Relaxed structures: Pm-3m NdCd(110) on Pm-3m ThTe(110)

1 cell of NdCd(110) on 1 of ThTe(110), with [001] along [001]; the film is strained by +0.8% and +0.8% in the plane and −0.7% along its normal. The learned potential PET-MAD placed the film on the substrate, for up to three pairs of terminations. DFT then relaxed up to 6 Å on each side of the interface, with the rest of the substrate held and the rest of the film rigid, and the same atoms of each slab alone.

The interface (5 Cd, 5 Nd, 5 Te and 5 Th atoms), relaxed in r2SCAN+rVV10:
20
Lattice="3.852 0 0 0 5.4475 0 0 0 38.4" pbc="T T F"
Te 1.916 2.73 6.728
Th 3.838 0.008 7.066
Th 3.847 2.727 9.545
Te 1.92 0.001 9.602
Th 0 0 12.281
Te 1.926 2.724 12.281
Th 0 2.723 15.024
Te 1.927 5.446 14.977
Te 1.926 2.717 17.712
Th 0 5.44 17.709
Nd 3.852 2.682 20.439
Cd 1.926 5.415 20.64
Cd 1.926 2.671 23.076
Nd 0 5.397 23.236
Nd 3.851 2.676 25.871
Cd 1.925 5.4 25.871
Nd 3.845 5.398 28.571
Cd 1.93 2.68 28.848
Cd 1.927 5.401 31.265
Nd 3.849 2.674 31.521

The slab of Pm-3m ThTe(110) alone (5 Te and 5 Th atoms), relaxed in r2SCAN+rVV10:
10
Lattice="3.852 0 0 0 5.4475 0 0 0 25.6" pbc="T T F"
Te 1.916 2.73 7.247
Th 3.838 0.008 7.585
Te 1.92 0.001 10.12
Th 3.847 2.727 10.063
Th 0 0 12.8
Te 1.926 2.724 12.8
Te 1.929 5.447 15.524
Th 0.003 2.723 15.565
Th 0.004 5.446 18.082
Te 1.931 2.723 18.361

The strained slab of Pm-3m NdCd(110) alone (5 Cd and 5 Nd atoms), relaxed in r2SCAN+rVV10:
10
Lattice="3.852 0 0 0 5.4475 0 0 0 25.6" pbc="T T F"
Cd 1.92 5.401 7.444
Nd 3.846 2.678 7.497
Cd 1.92 2.686 10.101
Nd 3.846 5.409 10.067
Nd 3.846 2.678 12.792
Cd 1.92 5.402 12.792
Nd 3.84 5.4 15.492
Cd 1.925 2.682 15.769
Cd 1.921 5.403 18.186
Nd 3.844 2.676 18.442
